Relaxed structures: Cmcm Nb2B3(010) on Fd-3m SrPd2(110)

9 cells of Nb2B3(010) on 2 of SrPd2(110), with [103] along [1-1-2]; the film is strained by −3.1% and −3.5% in the plane and +2.0% along its normal. The learned potential PET-MAD placed the film on the substrate, for up to three pairs of terminations. DFT then relaxed up to 6 Å on each side of the interface, with the rest of the substrate held and the rest of the film rigid, and the same atoms of each slab alone.

The interface (108 B, 72 Nb, 40 Pd and 20 Sr atoms), relaxed in r2SCAN+rVV10:
240
Lattice="5.5391 7.8335 0 -5.5391 7.8335 0 0 0 46.08" pbc="T T F"
Sr 0.004 2.269 6.996
Sr -2.764 7.546 7.014
Sr 2.775 7.546 7.014
Sr 0.004 10.102 6.996
Pd -1.381 4.9 7.409
Pd 1.389 4.899 7.406
Pd -1.381 12.733 7.409
Pd 1.389 12.733 7.406
Pd 0.005 6.976 8.428
Pd -2.764 10.654 8.423
Pd 2.775 10.654 8.423
Pd 0.005 14.809 8.428
Pd -4.151 8.816 9.849
Pd -1.382 8.816 9.848
Pd 1.388 8.816 9.849
Pd 4.157 8.816 9.848
Sr 0.003 3.908 9.975
Sr -2.768 5.884 9.978
Sr 2.771 5.884 9.978
Sr 0.003 11.742 9.975
Pd 0.002 6.891 11.28
Pd -2.767 10.737 11.279
Pd 2.772 10.737 11.279
Pd 0.002 14.725 11.28
Sr 0 1.958 12.655
Pd -1.385 4.896 12.655
Pd 1.385 4.896 12.655
Sr -2.77 7.834 12.655
Sr 2.77 7.833 12.655
Sr 0 9.792 12.655
Pd -1.385 12.729 12.655
Pd 1.385 12.729 12.655
Pd 0 6.854 14.04
Pd -2.77 10.771 14.04
Pd 2.77 10.771 14.04
Pd 0 14.688 14.04
Sr 2.735 5.913 15.307
Sr 0.03 11.709 15.309
Sr -0.033 3.884 15.402
Sr -2.741 5.902 15.402
Pd -4.157 8.809 15.398
Pd -1.407 8.787 15.397
Pd 1.383 8.812 15.425
Pd 4.172 8.833 15.399
Pd -0.039 6.891 16.835
Pd -2.822 10.659 16.797
Pd 2.805 10.727 16.838
Pd 0.043 14.789 16.798
Pd -1.394 12.725 17.681
Pd 1.296 4.854 17.928
Pd 1.461 12.756 17.928
Sr 2.978 7.877 18.137
Sr -0.224 9.735 18.135
Sr 0.093 2.168 18.35
Sr -2.872 7.603 18.353
Pd -1.394 4.882 19.215
Pd 0.661 6.813 19.483
Pd 2.088 10.791 19.483
Pd -2.651 11.434 19.532
Pd -0.135 14.002 19.534
Nb 0.738 4.478 21.223
Nb -3.527 5.288 21.224
Nb -1.694 2.726 21.32
Nb 3.185 6.169 21.276
Nb -1.096 7.039 21.32
Nb -5.395 7.956 21.32
Nb 1.375 8.8 21.3
Nb -2.934 9.643 21.32
Nb -0.435 11.429 21.276
B 0.455 2.289 22.095
B -1.395 4.882 22.14
B 1.061 6.604 22.124
B -3.245 7.477 22.095
B 3.526 8.366 22.102
B -0.777 9.233 22.103
B 1.689 10.994 22.125
B -2.631 11.854 22.076
B -0.158 13.578 22.075
B -0.782 1.408 23.014
B 1.685 3.147 22.97
B -2.62 4.015 23.004
B -0.169 5.75 23.003
B -4.475 6.618 22.97
B 2.297 7.487 22.992
B -2.008 8.356 23.014
B 0.453 10.111 22.992
B -1.395 12.716 22.964
Nb 1.988 5.31 23.944
Nb 4.452 7.05 23.929
Nb 0.146 7.929 23.947
Nb 2.603 9.668 23.947
Nb -1.703 10.548 23.93
Nb 0.761 12.288 23.944
Nb -0.461 3.579 23.951
Nb -2.329 6.186 23.951
Nb -4.165 8.799 23.951
B -0.78 1.401 24.874
B 1.683 3.143 24.872
B -2.627 4.012 24.879
B -0.163 5.752 24.879
B -4.473 6.621 24.872
B 2.303 7.489 24.872
B -2.01 8.364 24.874
B 0.446 10.109 24.872
B -1.395 12.716 24.868
B 0.453 2.272 25.769
B -1.395 4.882 25.771
B 1.069 6.621 25.766
B -3.243 7.493 25.769
B 3.53 8.359 25.765
B -0.781 9.238 25.766
B 1.68 10.976 25.766
B -2.624 11.845 25.764
B -0.166 13.587 25.764
Nb -1.702 2.706 26.686
Nb 0.759 4.447 26.686
Nb -3.549 5.317 26.686
Nb 3.221 6.188 26.686
Nb -1.087 7.058 26.686
Nb -5.395 7.929 26.686
Nb 1.375 8.799 26.686
Nb -2.933 9.669 26.686
Nb -0.472 11.41 26.686
B 0.451 2.271 27.616
B -1.395 4.882 27.616
B 1.067 6.623 27.616
B -3.242 7.493 27.616
B 3.528 8.364 27.616
B -0.78 9.234 27.616
B 1.682 10.975 27.616
B -2.626 11.845 27.616
B -0.164 13.586 27.616
B -0.78 1.401 28.575
B 1.682 3.142 28.575
B -2.627 4.013 28.575
B -0.165 5.753 28.575
B -4.473 6.624 28.575
B 2.297 7.494 28.575
B -2.011 8.364 28.575
B 0.451 10.105 28.575
B -1.396 12.716 28.575
Nb -0.473 3.577 29.334
Nb 1.989 5.317 29.334
Nb -2.319 6.188 29.334
Nb 4.451 7.058 29.334
Nb 0.142 7.929 29.334
Nb -4.166 8.799 29.334
Nb 2.604 9.669 29.334
Nb -1.704 10.54 29.334
Nb 0.758 12.28 29.334
Nb -0.781 1.402 31.221
Nb 1.681 3.142 31.221
Nb -2.627 4.013 31.221
Nb -0.165 5.754 31.221
Nb -4.474 6.624 31.221
Nb 2.296 7.494 31.221
Nb -2.012 8.365 31.221
Nb 0.45 10.106 31.221
Nb -1.396 12.717 31.221
B -0.473 3.577 31.98
B 1.989 5.318 31.98
B -2.319 6.189 31.98
B 4.45 7.059 31.98
B 0.142 7.929 31.98
B -4.166 8.8 31.98
B 2.604 9.67 31.98
B -1.704 10.54 31.98
B 0.758 12.281 31.98
B -1.703 2.707 32.938
B 0.758 4.448 32.938
B -3.55 5.318 32.938
B 3.22 6.188 32.938
B -1.088 7.059 32.938
B -5.396 7.929 32.938
B 1.374 8.8 32.938
B -2.934 9.67 32.938
B -0.473 11.411 32.938
Nb 0.452 2.271 33.868
Nb -1.395 4.882 33.868
Nb 1.067 6.623 33.868
Nb -3.241 7.494 33.868
Nb 3.529 8.364 33.868
Nb -0.779 9.234 33.868
Nb 1.683 10.975 33.868
Nb -2.626 11.846 33.868
Nb -0.164 13.586 33.868
B -1.703 2.705 34.761
B 0.758 4.446 34.761
B -3.55 5.316 34.761
B 3.22 6.187 34.761
B -1.088 7.057 34.761
B -5.396 7.927 34.761
B 1.374 8.798 34.761
B -2.934 9.668 34.761
B -0.472 11.409 34.761
B -0.472 3.575 35.666
B 1.989 5.316 35.666
B -2.319 6.186 35.666
B 4.451 7.056 35.666
B 0.143 7.927 35.666
B -4.165 8.797 35.666
B 2.605 9.668 35.666
B -1.703 10.538 35.666
B 0.758 12.279 35.666
Nb -0.778 1.401 36.562
Nb 1.684 3.141 36.562
Nb -2.624 4.012 36.562
Nb -0.162 5.752 36.562
Nb -4.471 6.623 36.562
Nb 2.3 7.493 36.562
Nb -2.009 8.364 36.562
Nb 0.453 10.104 36.562
Nb -1.393 12.716 36.562
B -0.471 3.575 37.505
B 1.991 5.316 37.505
B -2.317 6.186 37.505
B 4.452 7.056 37.505
B 0.144 7.927 37.505
B -4.164 8.797 37.505
B 2.606 9.668 37.505
B -1.702 10.538 37.505
B 0.76 12.279 37.505
B -1.702 2.704 38.458
B 0.759 4.444 38.458
B -3.549 5.315 38.458
B 3.221 6.185 38.458
B -1.087 7.056 38.458
B -5.395 7.926 38.458
B 1.375 8.796 38.458
B -2.933 9.667 38.458
B -0.472 11.407 38.458
Nb 0.451 2.27 39.168
Nb -1.396 4.882 39.168
Nb 1.066 6.622 39.168
Nb -3.242 7.493 39.168
Nb 3.528 8.363 39.168
Nb -0.78 9.234 39.168
Nb 1.681 10.974 39.168
Nb -2.627 11.845 39.168
Nb -0.165 13.585 39.168

The strained slab of Cmcm Nb2B3(010) alone (108 B and 72 Nb atoms), relaxed in r2SCAN+rVV10:
180
Lattice="5.5391 7.8335 0 -5.5391 7.8335 0 0 0 32" pbc="T T F"
Nb -1.704 2.702 7.048
Nb 0.757 4.443 7.048
Nb -3.551 5.314 7.048
Nb 3.219 6.184 7.048
Nb -1.089 7.054 7.048
Nb -5.397 7.925 7.048
Nb 1.373 8.795 7.048
Nb -2.935 9.666 7.048
Nb -0.474 11.406 7.048
B 0.45 2.267 7.808
B -1.397 4.878 7.808
B 1.065 6.619 7.808
B -3.243 7.49 7.808
B 3.527 8.36 7.808
B -0.781 9.23 7.808
B 1.681 10.971 7.808
B -2.628 11.842 7.808
B -0.166 13.582 7.808
B -0.781 1.397 8.707
B 1.681 3.138 8.707
B -2.628 4.008 8.707
B -0.166 5.749 8.707
B -4.474 6.619 8.707
B 2.296 7.489 8.707
B -2.012 8.36 8.707
B 0.45 10.101 8.707
B -1.397 12.712 8.707
Nb -0.473 3.573 9.67
Nb 1.988 5.314 9.67
Nb -2.32 6.184 9.67
Nb 4.45 7.054 9.67
Nb 0.142 7.925 9.67
Nb -4.166 8.795 9.67
Nb 2.604 9.666 9.67
Nb -1.704 10.536 9.67
Nb 0.757 12.277 9.67
B -0.781 1.397 10.593
B 1.681 3.138 10.593
B -2.628 4.008 10.593
B -0.166 5.749 10.593
B -4.474 6.619 10.593
B 2.296 7.49 10.593
B -2.012 8.36 10.593
B 0.45 10.101 10.593
B -1.397 12.712 10.593
B 0.45 2.267 11.489
B -1.397 4.878 11.489
B 1.065 6.619 11.489
B -3.243 7.49 11.489
B 3.527 8.36 11.489
B -0.781 9.23 11.489
B 1.681 10.971 11.489
B -2.628 11.842 11.489
B -0.166 13.582 11.489
Nb -1.704 2.703 12.41
Nb 0.757 4.443 12.41
Nb -3.551 5.314 12.41
Nb 3.219 6.184 12.41
Nb -1.089 7.054 12.41
Nb -5.397 7.925 12.41
Nb 1.373 8.795 12.41
Nb -2.935 9.666 12.41
Nb -0.474 11.406 12.41
B 0.449 2.267 13.34
B -1.397 4.879 13.34
B 1.065 6.619 13.34
B -3.244 7.49 13.34
B 3.526 8.36 13.34
B -0.782 9.23 13.34
B 1.68 10.971 13.34
B -2.628 11.842 13.34
B -0.166 13.582 13.34
B -0.782 1.398 14.299
B 1.68 3.139 14.299
B -2.628 4.009 14.299
B -0.167 5.75 14.299
B -4.475 6.62 14.299
B 2.295 7.49 14.299
B -2.013 8.361 14.299
B 0.449 10.102 14.299
B -1.397 12.713 14.299
Nb -0.475 3.573 15.058
Nb 1.987 5.314 15.058
Nb -2.321 6.184 15.058
Nb 4.449 7.054 15.058
Nb 0.141 7.925 15.058
Nb -4.168 8.795 15.058
Nb 2.602 9.666 15.058
Nb -1.706 10.536 15.058
Nb 0.756 12.277 15.058
Nb -0.783 1.398 16.945
Nb 1.679 3.139 16.945
Nb -2.629 4.009 16.945
Nb -0.167 5.75 16.945
Nb -4.476 6.62 16.945
Nb 2.294 7.491 16.945
Nb -2.014 8.361 16.945
Nb 0.448 10.102 16.945
Nb -1.398 12.713 16.945
B -0.475 3.574 17.704
B 1.987 5.314 17.704
B -2.321 6.185 17.704
B 4.449 7.055 17.704
B 0.14 7.926 17.704
B -4.168 8.796 17.704
B 2.602 9.666 17.704
B -1.706 10.537 17.704
B 0.756 12.278 17.704
B -1.705 2.703 18.662
B 0.756 4.444 18.662
B -3.552 5.314 18.662
B 3.218 6.185 18.662
B -1.09 7.055 18.662
B -5.398 7.926 18.662
B 1.372 8.796 18.662
B -2.936 9.666 18.662
B -0.474 11.407 18.662
Nb 0.45 2.268 19.592
Nb -1.397 4.879 19.592
Nb 1.065 6.62 19.592
Nb -3.243 7.49 19.592
Nb 3.527 8.36 19.592
Nb -0.781 9.231 19.592
Nb 1.681 10.971 19.592
Nb -2.628 11.842 19.592
Nb -0.166 13.583 19.592
B -1.705 2.701 20.485
B 0.757 4.442 20.485
B -3.552 5.313 20.485
B 3.218 6.183 20.485
B -1.09 7.053 20.485
B -5.398 7.924 20.485
B 1.372 8.794 20.485
B -2.936 9.664 20.485
B -0.474 11.405 20.485
B -0.474 3.571 21.39
B 1.987 5.312 21.39
B -2.321 6.182 21.39
B 4.449 7.053 21.39
B 0.141 7.923 21.39
B -4.167 8.794 21.39
B 2.603 9.664 21.39
B -1.705 10.534 21.39
B 0.756 12.275 21.39
Nb -0.78 1.397 22.286
Nb 1.682 3.138 22.286
Nb -2.626 4.008 22.286
Nb -0.164 5.749 22.286
Nb -4.473 6.619 22.286
Nb 2.298 7.489 22.286
Nb -2.011 8.36 22.286
Nb 0.451 10.101 22.286
Nb -1.395 12.712 22.286
B -0.473 3.571 23.229
B 1.989 5.312 23.229
B -2.319 6.182 23.229
B 4.451 7.053 23.229
B 0.142 7.923 23.229
B -4.166 8.794 23.229
B 2.604 9.664 23.229
B -1.704 10.534 23.229
B 0.758 12.275 23.229
B -1.704 2.7 24.182
B 0.757 4.441 24.182
B -3.551 5.311 24.182
B 3.219 6.181 24.182
B -1.089 7.052 24.182
B -5.397 7.922 24.182
B 1.373 8.793 24.182
B -2.935 9.663 24.182
B -0.473 11.404 24.182
Nb 0.449 2.267 24.892
Nb -1.398 4.878 24.892
Nb 1.064 6.619 24.892
Nb -3.244 7.489 24.892
Nb 3.526 8.359 24.892
Nb -0.782 9.23 24.892
Nb 1.679 10.971 24.892
Nb -2.629 11.841 24.892
Nb -0.167 13.582 24.892

The interface (108 B, 72 Nb, 40 Pd and 20 Sr atoms), relaxed in r2SCAN+rVV10:
240
Lattice="5.5391 7.8335 0 -5.5391 7.8335 0 0 0 46.08" pbc="T T F"
Pd -2.764 10.77 6.64
Pd 2.775 10.77 6.64
Sr 0.005 3.667 7.569
Sr -2.766 6.102 7.574
Sr 2.773 6.102 7.574
Sr 0.005 11.501 7.569
Pd -4.158 8.784 7.999
Pd -1.377 8.784 7.997
Pd 1.381 8.784 7.999
Pd 4.163 8.784 7.997
Pd 0.003 6.761 9.113
Pd 0.003 14.595 9.113
Pd -2.768 10.813 9.252
Pd 2.772 10.813 9.252
Pd -1.38 4.908 10.539
Pd 1.381 4.908 10.538
Pd -1.38 12.742 10.539
Pd 1.381 12.742 10.538
Sr -0.002 1.971 10.595
Sr -2.77 7.804 10.589
Sr 2.769 7.804 10.589
Sr -0.002 9.805 10.595
Pd 0 6.854 11.941
Pd -2.77 10.771 11.941
Pd 2.77 10.771 11.941
Pd 0 14.688 11.941
Sr 0 3.917 13.326
Sr -2.77 5.875 13.326
Sr 2.77 5.875 13.326
Pd -4.154 8.813 13.326
Pd -1.385 8.813 13.326
Pd 1.385 8.813 13.326
Pd 4.154 8.813 13.326
Sr 0 11.75 13.326
Pd -0.006 6.863 14.705
Pd -2.762 10.768 14.702
Pd 2.752 10.756 14.682
Pd -0.017 14.728 14.703
Sr -2.775 7.888 15.998
Pd 1.397 12.797 16.023
Sr -0.002 1.942 16.082
Pd 1.34 4.848 16.062
Pd -1.418 4.872 16.066
Sr 2.754 7.847 16.1
Sr -0.021 9.804 16.082
Pd -1.4 12.764 16.074
Pd -0.08 6.813 17.432
Pd 2.701 10.727 17.378
Pd -2.773 10.728 17.454
Pd 0.003 14.835 17.458
Sr 0.278 12.063 18.649
Sr 2.541 5.819 18.707
Sr -0.241 3.85 18.794
Sr -2.734 6.349 18.844
Pd -1.284 8.818 18.937
Pd 1.261 8.467 19.065
Pd -4.084 9.215 19.65
Pd 4.52 7.774 19.82
Pd 2.756 10.385 19.937
Pd -2.031 11.113 19.97
Nb -0.184 6.35 21.605
Nb -4.555 7.2 21.635
Nb 2.262 8.082 21.586
Nb -2.046 8.907 21.585
Nb -0.78 1.955 21.651
Nb 1.626 3.676 21.688
Nb -2.669 4.557 21.679
Nb 0.402 10.614 21.655
Nb -1.414 13.301 21.666
B -0.515 4.158 22.438
B 1.954 5.886 22.43
B -2.358 6.748 22.415
B 0.718 12.828 22.438
B 4.406 7.64 22.484
B 0.102 8.486 22.465
B -4.191 9.348 22.496
B 2.572 10.219 22.48
B -1.741 11.08 22.472
B -1.738 3.273 23.348
B 0.712 5.029 23.334
B -3.594 5.882 23.339
B 3.174 6.758 23.342
B -1.127 7.605 23.328
B -0.513 11.964 23.339
B 0.113 0.648 23.367
B 1.342 9.35 23.35
B -2.968 10.218 23.355
Nb 0.406 2.837 24.309
Nb 2.867 4.576 24.292
Nb -1.438 5.448 24.292
Nb 1.033 7.186 24.285
Nb -3.273 8.045 24.298
Nb 3.497 8.926 24.304
Nb -0.82 9.785 24.301
Nb 1.636 11.534 24.297
Nb -0.2 14.141 24.301
B 0.107 0.653 25.232
B -1.742 3.269 25.227
B 0.718 5.011 25.221
B -3.589 5.876 25.222
B 3.179 6.749 25.226
B -1.128 7.617 25.22
B 1.336 9.357 25.226
B -2.97 10.227 25.23
B -0.512 11.966 25.224
B -0.513 4.141 26.12
B 1.95 5.879 26.118
B -2.357 6.745 26.119
B 4.414 7.616 26.12
B 0.106 8.485 26.118
B -4.201 9.354 26.123
B 2.564 10.23 26.119
B -1.743 11.1 26.12
B 0.718 12.84 26.118
Nb -0.819 1.96 27.039
Nb 1.643 3.701 27.039
Nb -2.665 4.571 27.039
Nb -0.203 6.312 27.039
Nb -4.511 7.183 27.039
Nb 2.259 8.053 27.039
Nb -2.05 8.923 27.039
Nb 0.412 10.664 27.039
Nb -1.434 13.275 27.039
B -0.511 4.136 27.968
B 1.95 5.877 27.968
B -2.358 6.747 27.968
B 4.412 7.618 27.968
B 0.104 8.488 27.968
B -4.204 9.359 27.968
B 2.566 10.229 27.968
B -1.742 11.099 27.968
B 0.719 12.84 27.968
B 0.104 0.655 28.928
B -1.743 3.267 28.928
B 0.719 5.007 28.928
B -3.589 5.878 28.928
B 3.181 6.748 28.928
B -1.127 7.619 28.928
B 1.335 9.359 28.928
B -2.974 10.23 28.928
B -0.512 11.97 28.928
Nb 0.411 2.831 29.686
Nb 2.873 4.571 29.686
Nb -1.435 5.442 29.686
Nb 1.026 7.183 29.686
Nb -3.282 8.053 29.686
Nb 3.488 8.923 29.686
Nb -0.82 9.794 29.686
Nb 1.642 11.534 29.686
Nb -0.205 14.146 29.686
Nb 0.103 0.656 31.573
Nb -1.743 3.267 31.573
Nb 0.718 5.008 31.573
Nb -3.59 5.878 31.573
Nb 3.18 6.748 31.573
Nb -1.128 7.619 31.573
Nb 1.334 9.36 31.573
Nb -2.974 10.23 31.573
Nb -0.512 11.971 31.573
B 0.411 2.831 32.332
B 2.873 4.572 32.332
B -1.436 5.443 32.332
B 1.026 7.183 32.332
B -3.282 8.054 32.332
B 3.488 8.924 32.332
B -0.82 9.794 32.332
B 1.642 11.535 32.332
B -0.205 14.146 32.332
B -0.82 1.961 33.29
B 1.642 3.702 33.29
B -2.666 4.572 33.29
B -0.204 6.313 33.29
B -4.512 7.183 33.29
B 2.258 8.053 33.29
B -2.05 8.924 33.29
B 0.411 10.665 33.29
B -1.435 13.276 33.29
Nb -0.511 4.136 34.22
Nb 1.951 5.877 34.22
Nb -2.357 6.748 34.22
Nb 4.413 7.618 34.22
Nb 0.105 8.488 34.22
Nb -4.204 9.359 34.22
Nb 2.566 10.229 34.22
Nb -1.742 11.1 34.22
Nb 0.72 12.84 34.22
B -0.819 1.959 35.113
B 1.642 3.7 35.113
B -2.666 4.57 35.113
B -0.204 6.311 35.113
B -4.512 7.181 35.113
B 2.258 8.052 35.113
B -2.05 8.922 35.113
B 0.412 10.663 35.113
B -1.435 13.274 35.113
B 0.411 2.829 36.019
B 2.873 4.57 36.019
B -1.435 5.44 36.019
B 1.027 7.181 36.019
B -3.281 8.051 36.019
B 3.489 8.922 36.019
B -0.82 9.792 36.019
B 1.642 11.533 36.019
B -0.204 14.144 36.019
Nb 0.106 0.655 36.915
Nb -1.74 3.266 36.915
Nb 0.721 5.006 36.915
Nb -3.587 5.877 36.915
Nb 3.183 6.747 36.915
Nb -1.125 7.618 36.915
Nb 1.337 9.358 36.915
Nb -2.971 10.229 36.915
Nb -0.509 11.97 36.915
B 0.413 2.829 37.857
B 2.875 4.57 37.857
B -1.434 5.44 37.857
B 1.028 7.181 37.857
B -3.28 8.051 37.857
B 3.49 8.922 37.857
B -0.818 9.792 37.857
B 1.644 11.533 37.857
B -0.203 14.144 37.857
B -0.819 1.958 38.811
B 1.643 3.698 38.811
B -2.665 4.569 38.811
B -0.203 6.31 38.811
B -4.511 7.18 38.811
B 2.259 8.05 38.811
B -2.049 8.921 38.811
B 0.412 10.661 38.811
B -1.434 13.273 38.811
Nb -0.512 4.136 39.521
Nb 1.95 5.876 39.521
Nb -2.358 6.747 39.521
Nb 4.412 7.617 39.521
Nb 0.104 8.487 39.521
Nb -4.205 9.358 39.521
Nb 2.565 10.228 39.521
Nb -1.743 11.099 39.521
Nb 0.719 12.839 39.521

The interface (108 B, 72 Nb, 40 Pd and 20 Sr atoms), relaxed in r2SCAN+rVV10:
240
Lattice="5.5391 7.8335 0 -5.5391 7.8335 0 0 0 46.08" pbc="T T F"
Pd 0.001 6.907 6.8
Pd -2.766 10.726 6.8
Pd 2.773 10.726 6.8
Pd 0.001 14.74 6.8
Sr 0.004 3.73 7.638
Sr -2.767 6.065 7.644
Sr 2.772 6.065 7.644
Sr 0.004 11.563 7.638
Pd -4.151 8.815 8.184
Pd -1.383 8.815 8.184
Pd 1.388 8.815 8.184
Pd 4.156 8.815 8.184
Pd 0.003 6.803 9.426
Pd -2.768 10.824 9.428
Pd 2.771 10.824 9.428
Pd 0.003 14.637 9.426
Sr -0.002 2.003 10.751
Pd -1.384 4.898 10.751
Pd 1.385 4.897 10.75
Sr -2.77 7.792 10.751
Sr 2.769 7.792 10.751
Sr -0.002 9.836 10.751
Pd -1.384 12.731 10.751
Pd 1.385 12.731 10.75
Pd 0 6.854 12.136
Pd -2.77 10.771 12.136
Pd 2.77 10.771 12.136
Pd 0 14.688 12.136
Sr 0 3.917 13.52
Sr -2.77 5.875 13.52
Sr 2.77 5.875 13.52
Pd -4.154 8.813 13.52
Pd -1.385 8.813 13.52
Pd 1.385 8.813 13.52
Pd 4.154 8.813 13.52
Sr 0 11.75 13.52
Pd -0.004 6.871 14.922
Pd -2.776 10.749 14.924
Pd 2.77 10.749 14.92
Pd 0.002 14.7 14.921
Sr 0.006 1.899 16.189
Sr 2.761 7.828 16.192
Sr -2.781 7.878 16.2
Sr -0.001 9.786 16.193
Pd -1.387 4.89 16.282
Pd 1.355 4.866 16.271
Pd -1.387 12.723 16.262
Pd 1.407 12.746 16.269
Pd 0.028 6.892 17.72
Pd -2.832 10.71 17.743
Pd 2.729 10.718 17.715
Pd 0.052 14.727 17.733
Sr 2.642 5.769 18.794
Sr 0.121 11.833 18.802
Sr -0.17 3.649 18.851
Sr -2.608 6.096 18.854
Pd 4.057 8.653 19.055
Pd -1.306 8.95 19.075
Pd 1.378 8.805 19.164
Pd -4.167 8.781 19.492
Nb -0.794 1.333 21.46
Nb 1.746 3.072 21.456
Nb -2.659 3.915 21.46
Nb -0.16 5.783 21.468
Nb -4.567 6.629 21.453
Nb 2.287 7.548 21.469
Nb -2.027 8.37 21.462
Nb 0.427 9.984 21.464
Nb -1.414 12.68 21.578
B -0.468 3.547 22.192
B 1.977 5.31 22.241
B -2.354 6.152 22.189
B 0.739 12.222 22.234
B 4.42 7.036 22.321
B 0.128 7.893 22.337
B -4.181 8.766 22.308
B 2.588 9.64 22.336
B -1.704 10.495 22.326
B 0.747 4.419 23.12
B -3.569 5.279 23.114
B -1.702 2.685 23.163
B 3.189 6.166 23.188
B -1.122 7.013 23.164
B -5.41 7.897 23.192
B 1.358 8.767 23.206
B -2.952 9.634 23.194
B -0.472 11.366 23.188
Nb 0.431 2.251 24.12
Nb -1.412 4.849 24.093
Nb 1.051 6.587 24.128
Nb -3.253 7.446 24.12
Nb 3.521 8.337 24.144
Nb -0.804 9.194 24.145
Nb 1.665 10.946 24.126
Nb -2.654 11.814 24.132
Nb -0.168 13.551 24.13
B -1.714 2.679 25.048
B 0.74 4.416 25.042
B -3.562 5.282 25.041
B -1.109 7.019 25.048
B 3.203 6.154 25.055
B -5.41 7.896 25.057
B 1.358 8.766 25.061
B -2.952 9.635 25.058
B -0.486 11.377 25.055
B -0.49 3.55 25.94
B 1.971 5.283 25.946
B -2.333 6.148 25.939
B 4.439 7.022 25.95
B -4.181 8.765 25.948
B 2.589 9.643 25.95
B 0.745 12.249 25.946
B 0.127 7.889 25.95
B -1.722 10.51 25.951
Nb -0.796 1.367 26.865
Nb 1.666 3.108 26.865
Nb -2.642 3.979 26.865
Nb -0.18 5.719 26.865
Nb -4.489 6.59 26.865
Nb 2.282 7.46 26.865
Nb -2.027 8.33 26.865
Nb 0.435 10.071 26.865
Nb -1.411 12.682 26.865
B -0.488 3.543 27.795
B 1.973 5.284 27.795
B -2.335 6.155 27.795
B 4.435 7.025 27.795
B 0.127 7.895 27.795
B -4.181 8.766 27.795
B 2.589 9.636 27.795
B -1.72 10.506 27.795
B 0.742 12.247 27.795
B -1.72 2.674 28.754
B 0.742 4.415 28.754
B -3.566 5.285 28.754
B 3.204 6.155 28.754
B -1.104 7.026 28.754
B -5.413 7.896 28.754
B 1.357 8.766 28.754
B -2.951 9.637 28.754
B -0.489 11.378 28.754
Nb 0.434 2.238 29.512
Nb -1.413 4.849 29.512
Nb 1.049 6.59 29.512
Nb -3.259 7.46 29.512
Nb 3.511 8.33 29.512
Nb -0.797 9.201 29.512
Nb 1.665 10.942 29.512
Nb -2.644 11.812 29.512
Nb -0.182 13.553 29.512
Nb -1.721 2.674 31.4
Nb 0.741 4.415 31.4
Nb -3.567 5.285 31.4
Nb 3.203 6.156 31.4
Nb -1.105 7.026 31.4
Nb -5.413 7.896 31.4
Nb 1.357 8.767 31.4
Nb -2.951 9.637 31.4
Nb -0.49 11.378 31.4
B 0.434 2.239 32.158
B -1.413 4.85 32.158
B 1.049 6.59 32.158
B -3.259 7.461 32.158
B 3.511 8.331 32.158
B -0.797 9.202 32.158
B 1.664 10.942 32.158
B -2.644 11.813 32.158
B -0.182 13.554 32.158
B -0.797 1.368 33.116
B 1.665 3.109 33.116
B -2.643 3.979 33.116
B -0.181 5.72 33.116
B -4.489 6.59 33.116
B 2.281 7.461 33.116
B -2.028 8.331 33.116
B 0.434 10.072 33.116
B -1.412 12.683 33.116
Nb -0.488 3.544 34.047
Nb 1.974 5.284 34.047
Nb -2.334 6.155 34.047
Nb 4.436 7.025 34.047
Nb 0.127 7.896 34.047
Nb -4.181 8.766 34.047
Nb 2.589 9.636 34.047
Nb -1.719 10.507 34.047
Nb 0.743 12.247 34.047
B -0.796 1.366 34.94
B 1.665 3.107 34.94
B -2.643 3.977 34.94
B -0.181 5.718 34.94
B -4.489 6.589 34.94
B 2.281 7.459 34.94
B -2.027 8.329 34.94
B 0.434 10.07 34.94
B -1.412 12.681 34.94
B 0.434 2.236 35.845
B -1.412 4.847 35.845
B 1.05 6.588 35.845
B -3.259 7.458 35.845
B 3.511 8.329 35.845
B -0.797 9.199 35.845
B 1.665 10.94 35.845
B -2.643 11.81 35.845
B -0.181 13.551 35.845
Nb -1.717 2.673 36.741
Nb 0.744 4.414 36.741
Nb -3.564 5.284 36.741
Nb 3.206 6.154 36.741
Nb -1.102 7.025 36.741
Nb -5.41 7.895 36.741
Nb 1.36 8.765 36.741
Nb -2.948 9.636 36.741
Nb -0.486 11.377 36.741
B 0.436 2.236 37.683
B -1.411 4.847 37.683
B 1.051 6.588 37.683
B -3.257 7.458 37.683
B 3.513 8.329 37.683
B -0.795 9.199 37.683
B 1.667 10.94 37.683
B -2.642 11.81 37.683
B -0.18 13.551 37.683
B -0.796 1.365 38.637
B 1.666 3.106 38.637
B -2.642 3.976 38.637
B -0.18 5.717 38.637
B -4.488 6.587 38.637
B 2.282 7.457 38.637
B -2.027 8.328 38.637
B 0.435 10.069 38.637
B -1.411 12.68 38.637
Nb -0.489 3.543 39.347
Nb 1.973 5.283 39.347
Nb -2.336 6.154 39.347
Nb 4.434 7.024 39.347
Nb 0.126 7.895 39.347
Nb -4.182 8.765 39.347
Nb 2.588 9.635 39.347
Nb -1.72 10.506 39.347
Nb 0.742 12.247 39.347
